Relaxed surfaces of Zr5SnTe2 (I4/mcm)

Miller indices refer to the conventional cell with roughly a = 11.1 Å, c = 5.7 Å. A slab's termination, or an adsorbate's site, needn't be the most stable one. Unless it was free, the lattice is the bulk crystal's, which may come from another functional.

A (101) slab (6 Sn, 12 Te and 30 Zr atoms), relaxed in r2SCAN+rVV10:
48
Lattice="8.3638 0 0 0.9578 8.3088 0 0 0 29.3697" pbc="T T F"
Zr 4.147 0.335 7.987
Sn 1.414 1.286 8.001
Te 0.652 5.497 8.073
Zr 6.092 5.732 8.393
Zr 3.072 3.719 8.52
Te 5.769 2.633 8.685
Zr 8.067 8.251 8.696
Zr 3.067 6.786 9.323
Zr 8.346 3.163 9.931
Zr 3.163 1.693 10.702
Te 5.595 7.439 10.67
Sn 0.573 0.441 10.85
Zr 5.156 4.587 10.856
Zr 8.261 6.181 11.021
Te 2.253 4.419 11.403
Zr 6.227 1.376 11.64
Zr 3.167 6.965 12.613
Te 7.115 3.869 12.966
Zr 1.087 2.103 13.301
Zr 4.235 3.72 13.438
Sn 8.824 7.9 13.384
Zr 6.156 6.608 13.594
Te 3.699 0.853 13.894
Zr 1.073 5.113 14.313
Zr 6.333 1.488 15.057
Te 3.707 5.749 15.476
Zr 2.208 8.302 15.775
Zr 3.171 2.881 15.932
Sn 7.904 7.01 15.985
Zr 6.319 4.498 16.069
Te 8.655 2.733 16.404
Zr 5.196 7.945 16.757
Zr 1.179 5.225 17.73
Te 5.153 2.182 17.966
Zr 7.509 0.421 18.349
Zr 2.25 2.014 18.514
Sn 6.833 6.16 18.519
Zr 4.243 4.909 18.668
Te 2.769 7.471 18.699
Zr 7.423 3.438 19.439
Zr 5.297 8.124 20.046
Te 1.637 3.968 20.684
Zr 8.661 6.659 20.674
Zr 4.334 2.882 20.85
Zr 1.314 0.869 20.976
Te 6.754 1.104 21.296
Sn 5.992 5.315 21.368
Zr 3.259 6.267 21.383

A (211) slab (6 Sn, 12 Te and 30 Zr atoms), relaxed in r2SCAN+rVV10:
48
Lattice="8.3638 0 0 -2.8735 11.2155 0 0 0 26.1678" pbc="T T F"
Te 3.662 5.818 7.619
Zr 1.163 4.298 7.967
Sn -1.299 8.285 8.119
Te 7.033 2.701 8.157
Zr 4.124 2.501 8.51
Zr 6.365 5.596 9.002
Zr 1.242 7.156 8.983
Zr 0.306 10.696 9.199
Zr 4.226 7.937 9.682
Zr 6.078 0.364 9.894
Zr 1.142 2.031 9.869
Sn -2.471 10.319 9.875
Zr 3.233 4.578 10.302
Te 0.307 5.041 10.724
Zr 6.268 3.287 11.12
Zr -0.909 8.012 11.23
Te 1.835 9.264 11.202
Te 3.68 1.874 11.272
Te 5.199 6.211 11.818
Sn 7.922 0.954 12.122
Zr 2.324 6.552 12.179
Zr 4.51 9.308 12.501
Zr -0.703 10.897 12.488
Zr 1.221 3.316 12.895
Zr 5.228 0.479 13.273
Zr 4.277 4.113 13.68
Zr -0.935 5.703 13.667
Sn 6.89 2.841 14.045
Zr 1.251 8.458 13.989
Te -1.624 8.799 14.35
Te 2.768 1.921 14.895
Zr 4.484 6.998 14.938
Zr 0.18 0.508 15.048
Te 1.74 5.746 14.966
Te 3.267 9.969 15.444
Zr 0.341 10.433 15.866
Zr 5.306 1.764 16.299
Zr 0.37 3.431 16.274
Sn 6.046 4.691 16.293
Zr -0.651 7.074 16.486
Zr 3.268 4.314 16.968
Zr 2.333 7.854 17.184
Zr 5.574 9.415 17.166
Zr 2.325 1.294 17.658
Te 7.779 1.094 18.01
Sn 4.874 6.726 18.049
Zr 2.412 10.713 18.2
Te -0.087 9.192 18.549

A (111) slab (10 Sn, 20 Te and 50 Zr atoms), relaxed in r2SCAN+rVV10:
80
Lattice="12.4872 0 0 -2.5662 12.2207 0 0 0 26.4889" pbc="T T F"
Te 5.809 7.253 7.65
Sn 8.125 3.469 8.257
Sn 0.696 9.664 8.268
Te 4.631 11.496 8.299
Zr 10.978 4.351 8.476
Zr 0.4 6.678 8.471
Zr 1.548 0.009 8.647
Zr 1.81 3.635 8.593
Zr 5.188 4.512 8.599
Zr 7.309 9.552 8.676
Te 4.026 1.752 8.994
Zr 3.479 8.836 9.003
Zr 9.493 0.969 9.101
Zr 8.322 6.411 9.12
Zr 10.369 8.864 9.184
Te -0.361 2.018 9.829
Te 2.872 6.075 9.913
Zr 6.758 1.634 10.371
Zr 2.208 11.369 10.357
Te 10.812 6.404 10.72
Zr 5.512 7.187 10.688
Zr 9.019 11.447 10.694
Sn 6.921 4.523 10.876
Sn -0.57 10.614 10.923
Zr 5.701 10.606 10.88
Zr 0.618 4.549 10.978
Zr 9.683 3.69 11.117
Zr 0.77 8.057 11.129
Zr 2.027 1.351 11.407
Zr 4.051 3.838 11.404
Te 7.9 8.803 11.4
Te 3.34 9.194 12.047
Te 9.113 0.967 12.1
Zr 8.457 6.281 12.775
Zr 10.485 8.746 12.789
Te 4.598 1.338 12.866
Zr 11.724 2.072 13.046
Zr 2.753 6.439 13.036
Sn 5.601 5.607 13.231
Zr 4.285 11.709 13.152
Zr -0.607 5.58 13.337
Sn -1.924 11.683 13.258
Zr 7.007 2.997 13.443
Zr 0.924 10.851 13.453
Te 1.646 3.73 13.623
Zr 5.68 8.543 13.7
Zr 7.707 11.009 13.714
Te 9.618 4.102 14.389
Te 0.337 8.095 14.442
Zr 2.193 1.231 15.085
Zr 4.217 3.718 15.082
Te 8.264 8.486 15.089
Zr 9.048 1.379 15.372
Zr 2.907 9.233 15.36
Zr 5.626 0.52 15.511
Sn 11.81 0.545 15.613
Sn 4.248 6.675 15.566
Zr 10.464 6.683 15.609
Zr 7.146 5.843 15.795
Zr -1.835 10.102 15.801
Te 5.353 10.886 15.769
Zr -0.514 3.435 16.118
Zr 1.47 5.92 16.132
Te 0.805 11.214 16.576
Te 6.605 3.051 16.659
Zr 5.796 8.426 17.305
Zr 9.238 4.1 17.388
Zr 7.843 10.878 17.369
Te 2.218 3.317 17.495
Zr 0.198 8.453 17.486
Zr 4.695 5.06 17.842
Zr 8.856 7.737 17.813
Zr 1.055 0.556 17.89
Zr 4.433 1.433 17.896
Zr 7.753 0.718 18.012
Zr 3.278 10.611 18.018
Sn 10.606 1.6 18.232
Te -0.954 5.793 18.19
Sn 2.982 7.626 18.221
Te 10.355 10.037 18.839

A (100) slab (4 Sn, 8 Te and 20 Zr atoms), relaxed in r2SCAN+rVV10:
32
Lattice="5.6608 0 0 0 11.1304 0 0 0 25.5134" pbc="T T F"
Zr 0 0.691 7.711
Zr 2.83 10.439 7.711
Te 0 3.614 8.151
Te 2.83 7.516 8.151
Zr 2.83 2.35 8.957
Zr 0 8.78 8.957
Zr 1.415 5.565 9.969
Zr 4.246 5.565 9.969
Sn 1.415 0 10.148
Sn 4.246 0 10.148
Zr 0 2.447 10.897
Zr 2.83 8.683 10.897
Te 2.83 3.642 11.675
Te 0 7.489 11.675
Zr 2.83 0.8 12.616
Zr 0 10.331 12.616
Zr 0 4.765 12.898
Zr 2.83 6.365 12.898
Te 0 1.924 13.838
Te 2.83 9.207 13.838
Zr 2.83 3.118 14.617
Zr 0 8.012 14.617
Sn 1.415 5.565 15.365
Sn 4.246 5.565 15.365
Zr 1.415 0 15.544
Zr 4.246 0 15.544
Zr 0 3.215 16.557
Zr 2.83 7.916 16.557
Te 2.83 1.951 17.362
Te 0 9.179 17.362
Zr 2.83 4.874 17.803
Zr 0 6.256 17.803

A (112) slab (8 Sn, 16 Te and 40 Zr atoms), relaxed in r2SCAN+rVV10:
64
Lattice="8.3638 0 0 0 15.7407 0 0 0 25.6536" pbc="T T F"
Zr 5.179 3.935 7.726
Te 2.217 3.935 8.096
Zr 1.944 10.251 8.231
Zr 1.944 13.36 8.231
Sn 0.405 0.114 8.446
Sn 0.405 7.756 8.446
Zr 3.164 1.201 8.655
Zr 3.164 6.669 8.655
Te 4.669 9.181 8.762
Te 4.669 14.43 8.762
Zr 6.083 1.26 9.494
Zr 6.083 6.611 9.494
Zr 7.363 10.148 9.747
Zr 7.363 13.463 9.747
Zr 4.225 11.806 9.913
Te 7.082 3.935 9.959
Zr 4.172 3.935 10.295
Zr 1.108 2.33 10.571
Zr 1.108 5.541 10.571
Te 1.288 11.806 10.673
Zr 2.194 8.975 10.874
Zr 2.194 14.636 10.874
Sn 7.923 0.036 11.453
Sn 7.923 7.835 11.453
Te 3.691 1.363 11.632
Te 3.691 6.507 11.632
Zr 5.245 9.006 11.939
Zr 5.245 14.605 11.939
Te 6.174 11.806 12.149
Zr 6.341 2.362 12.52
Zr 6.341 5.508 12.52
Zr 3.329 11.806 12.737
Zr 3.12 3.935 12.916
Zr 0.107 10.233 13.134
Zr 0.107 13.378 13.134
Te 0.274 3.935 13.504
Zr 1.203 1.136 13.714
Zr 1.203 6.735 13.714
Te 2.757 9.234 14.022
Te 2.757 14.378 14.022
Sn 6.889 7.906 14.201
Sn 6.889 15.705 14.201
Zr 4.254 1.105 14.779
Zr 4.254 6.766 14.779
Te 5.16 3.935 14.981
Zr 5.341 10.2 15.083
Zr 5.341 13.411 15.083
Zr 2.276 11.806 15.358
Zr 2.223 3.935 15.74
Te 7.73 11.806 15.695
Zr 7.449 2.277 15.907
Zr 7.449 5.593 15.907
Zr 0.365 9.13 16.16
Zr 0.365 14.481 16.16
Te 1.779 1.311 16.891
Te 1.779 6.56 16.891
Zr 3.285 9.072 16.999
Zr 3.285 14.539 16.999
Sn 6.043 7.984 17.207
Sn 6.043 15.627 17.207
Zr 4.504 2.381 17.423
Zr 4.504 5.49 17.423
Te 4.231 11.806 17.558
Zr 1.27 11.806 17.928
